Relaxed structures: C2/c PrNbO4(010) on R-3c NaNO3(10-11)

2 cells of PrNbO4(010) on 2 of NaNO3(10-11), with [001] along [1-210]; the film is strained by +2.6% and −4.8% in the plane and +1.6% along its normal. The learned potential PET-MAD placed the film on the substrate, for up to three pairs of terminations. DFT then relaxed up to 6 Å on each side of the interface, with the rest of the substrate held and the rest of the film rigid, and the same atoms of each slab alone.

The interface (18 N, 18 Na, 16 Nb, 118 O and 16 Pr atoms), relaxed in r2SCAN+rVV10:
186
Lattice="5.0344 0 0 0 11.029 0 0 0 56" pbc="T T F"
O 2.866 3.902 6.824
Na 5.015 2.947 6.888
O 0.998 0.866 7.087
O 4.031 0.07 7.305
N 0.156 0.174 7.723
N 2.37 4.579 7.747
O 1.131 4.785 7.756
O 3.081 5.04 8.665
O 0.511 10.666 8.803
Na 2.52 0.817 8.905
Na 4.998 6.461 8.906
O 1.865 7.778 8.909
O 4.279 2.389 9.021
O 1.228 2.637 9.859
N 2.499 8.104 9.916
O 3.755 8.107 9.901
N 5.017 2.669 9.989
Na 0.001 9.757 10.921
O 3.202 0.174 11.011
Na 2.53 4.263 10.972
O 0.667 5.681 11.01
O 1.907 8.442 10.974
O 4.503 2.991 11.08
O 1.301 0.416 12.012
N 2.548 0.423 12.047
O 3.81 5.928 12.029
N 0.023 5.938 12.051
O 3.146 0.689 13.109
Na 0 2.067 13.11
O 1.888 3.446 13.11
O 0.629 6.203 13.109
Na 2.517 7.582 13.11
O 4.405 8.96 13.11
N 2.517 3.733 14.161
O 3.776 3.733 14.161
N 0 9.248 14.161
O 1.258 9.248 14.161
O 0.629 1.263 15.213
O 1.888 4.02 15.212
Na 0 5.399 15.213
O 3.146 6.778 15.213
O 4.405 9.535 15.212
Na 2.517 10.914 15.213
N 0 1.55 16.264
O 3.776 1.55 16.264
O 1.259 7.065 16.264
N 2.517 7.065 16.264
O 0.629 1.838 17.315
Na 2.517 3.216 17.316
O 4.405 4.595 17.316
O 3.146 7.352 17.315
Na 0 8.731 17.316
O 1.888 10.11 17.316
N 0 4.882 18.367
O 1.258 4.882 18.367
N 2.517 10.397 18.367
O 3.776 10.397 18.367
Na 0 1.034 19.418
O 3.146 2.412 19.419
O 4.405 5.17 19.418
Na 2.517 6.548 19.418
O 0.629 7.927 19.419
O 1.888 10.684 19.418
O 1.241 2.72 20.411
N 2.495 2.702 20.459
N 0.075 8.193 20.502
O 3.864 8.166 20.606
O 1.948 5.609 21.393
O 3.082 2.964 21.52
O 0.778 8.477 21.504
Na 2.639 10.038 21.507
O 4.683 0.156 21.599
Na 4.987 4.227 21.657
N 2.275 5.827 22.564
N 0.172 0.221 22.739
O 1.396 0.469 22.848
O 3.473 5.784 22.933
O 1.375 6.045 23.422
O 2.757 8.676 23.445
Na 4.935 7.765 23.5
O 4.521 11.025 23.755
O 0.046 3.204 23.887
N 2.64 8.636 24.677
Na 2.658 0.611 24.976
N 0.065 3.156 25.111
O 1.741 9.274 25.271
Na 2.432 5.657 25.353
O 3.451 7.932 25.356
O 4.174 2.568 25.742
O 1.02 3.689 25.76
O 3.977 10.473 26.821
O 1.405 1.119 26.862
O 3.817 5.079 26.947
O 1.12 6.831 26.854
Pr 2.593 3.091 27.749
Pr 2.576 8.654 27.748
Nb 0.104 0.348 27.902
Nb 0.035 5.901 28.006
O 4.189 1.738 28.789
O 1.059 4.517 28.82
O 1.033 10.006 28.838
O 4.059 7.256 28.89
O 1.672 1.707 29.629
O 3.563 4.562 29.641
O 1.559 7.171 29.598
O 3.539 10.074 29.614
Nb 2.596 0.365 30.548
Nb 2.582 5.891 30.529
Pr 0.084 3.124 30.724
Pr 0.063 8.644 30.735
O 3.846 1.207 31.623
O 1.35 5.045 31.625
O 3.806 6.734 31.637
O 1.35 10.558 31.634
O 1.359 2.315 32.646
O 3.822 3.944 32.646
O 1.359 7.83 32.646
O 3.822 9.459 32.646
Pr 0.071 0.374 33.535
Pr 0.071 5.888 33.535
Nb 2.589 3.132 33.769
Nb 2.589 8.647 33.769
O 3.6 1.841 34.683
O 1.575 4.418 34.685
O 3.6 7.355 34.683
O 1.575 9.933 34.685
O 1.082 1.84 35.381
O 4.091 4.416 35.377
O 1.082 7.355 35.381
O 4.091 9.931 35.377
Nb 0.07 3.13 36.296
Nb 0.07 8.644 36.296
Pr 2.589 0.373 36.529
Pr 2.589 5.888 36.529
O 3.876 2.311 37.419
O 1.301 3.947 37.417
O 3.876 7.826 37.419
O 1.301 9.461 37.417
O 1.304 1.187 38.423
O 3.876 5.072 38.423
O 1.304 6.701 38.423
O 3.876 10.587 38.423
Pr 2.589 3.131 39.312
Pr 2.589 8.645 39.312
Nb 0.072 0.375 39.546
Nb 0.072 5.889 39.546
O 4.092 1.661 40.462
O 1.083 4.598 40.46
O 4.092 7.175 40.462
O 1.083 10.112 40.46
O 1.574 1.659 41.154
O 3.599 4.598 41.158
O 1.574 7.173 41.154
O 3.599 10.112 41.158
Nb 2.587 0.372 42.072
Nb 2.587 5.887 42.072
Pr 0.072 3.131 42.305
Pr 0.072 8.645 42.305
O 3.818 1.19 43.194
O 1.359 5.069 43.196
O 3.818 6.704 43.194
O 1.359 10.583 43.196
O 1.379 2.308 44.268
O 3.797 3.951 44.265
O 1.379 7.823 44.268
O 3.797 9.466 44.265
Pr 0.072 0.377 45.119
Pr 0.072 5.891 45.119
Nb 2.588 3.134 45.409
Nb 2.588 8.648 45.409
O 3.615 1.797 46.266
O 1.547 4.458 46.27
O 3.615 7.311 46.266
O 1.547 9.973 46.27
O 1.165 1.829 47.041
O 3.996 4.423 47.024
O 1.165 7.343 47.041
O 3.996 9.938 47.024
Nb 0.063 3.131 47.904
Nb 0.063 8.646 47.904
Pr 2.585 0.371 48.148
Pr 2.585 5.885 48.148
O 4.057 2.091 48.99
O 1.09 4.185 48.991
O 4.057 7.605 48.99
O 1.09 9.699 48.991

The strained slab of C2/c PrNbO4(010) alone (16 Nb, 64 O and 16 Pr atoms), relaxed in r2SCAN+rVV10:
96
Lattice="5.0344 0 0 0 11.029 0 0 0 35.84" pbc="T T F"
O 1.177 1.409 6.893
O 4.113 4.846 6.894
O 1.177 6.923 6.893
O 4.113 10.36 6.894
Pr 2.648 3.124 7.752
Pr 2.648 8.639 7.752
Nb 0.13 0.368 7.97
Nb 0.13 5.883 7.97
O 4.083 1.689 8.848
O 1.209 4.558 8.844
O 4.083 7.203 8.848
O 1.209 10.072 8.844
O 1.627 1.687 9.617
O 3.667 4.559 9.619
O 1.627 7.202 9.617
O 3.667 10.073 9.619
Nb 2.65 0.368 10.498
Nb 2.65 5.882 10.498
Pr 0.133 3.125 10.74
Pr 0.133 8.639 10.74
O 3.873 1.205 11.615
O 1.428 5.045 11.616
O 3.873 6.719 11.615
O 1.428 10.559 11.616
O 1.42 2.31 12.645
O 3.882 3.939 12.645
O 1.42 7.824 12.645
O 3.882 9.453 12.645
Pr 0.132 0.368 13.534
Pr 0.132 5.883 13.534
Nb 2.65 3.127 13.768
Nb 2.65 8.641 13.768
O 3.66 1.835 14.683
O 1.635 4.413 14.684
O 3.66 7.35 14.683
O 1.635 9.927 14.684
O 1.142 1.835 15.38
O 4.152 4.411 15.377
O 1.142 7.349 15.38
O 4.152 9.925 15.377
Nb 0.131 3.124 16.295
Nb 0.131 8.639 16.295
Pr 2.649 0.368 16.528
Pr 2.649 5.883 16.528
O 3.936 2.306 17.419
O 1.361 3.942 17.417
O 3.936 7.821 17.419
O 1.361 9.456 17.417
O 1.365 1.182 18.422
O 3.937 5.067 18.422
O 1.365 6.696 18.422
O 3.937 10.582 18.422
Pr 2.649 3.126 19.311
Pr 2.649 8.64 19.311
Nb 0.132 0.37 19.545
Nb 0.132 5.884 19.545
O 4.152 1.656 20.461
O 1.143 4.593 20.459
O 4.152 7.17 20.461
O 1.143 10.107 20.459
O 1.634 1.654 21.153
O 3.659 4.592 21.157
O 1.634 7.168 21.153
O 3.659 10.107 21.157
Nb 2.648 0.367 22.072
Nb 2.648 5.881 22.072
Pr 0.132 3.125 22.305
Pr 0.132 8.64 22.305
O 3.878 1.184 23.193
O 1.419 5.063 23.195
O 3.878 6.699 23.193
O 1.419 10.578 23.195
O 1.44 2.303 24.267
O 3.858 3.946 24.264
O 1.44 7.818 24.267
O 3.858 9.46 24.264
Pr 0.132 0.371 25.118
Pr 0.132 5.886 25.118
Nb 2.648 3.129 25.408
Nb 2.648 8.643 25.408
O 3.676 1.791 26.265
O 1.607 4.453 26.269
O 3.676 7.306 26.265
O 1.607 9.968 26.269
O 1.225 1.824 27.04
O 4.056 4.418 27.023
O 1.225 7.338 27.04
O 4.056 9.932 27.023
Nb 0.124 3.126 27.903
Nb 0.124 8.641 27.903
Pr 2.645 0.365 28.147
Pr 2.645 5.88 28.147
O 4.117 2.085 28.989
O 1.15 4.18 28.991
O 4.117 7.6 28.989
O 1.15 9.694 28.991
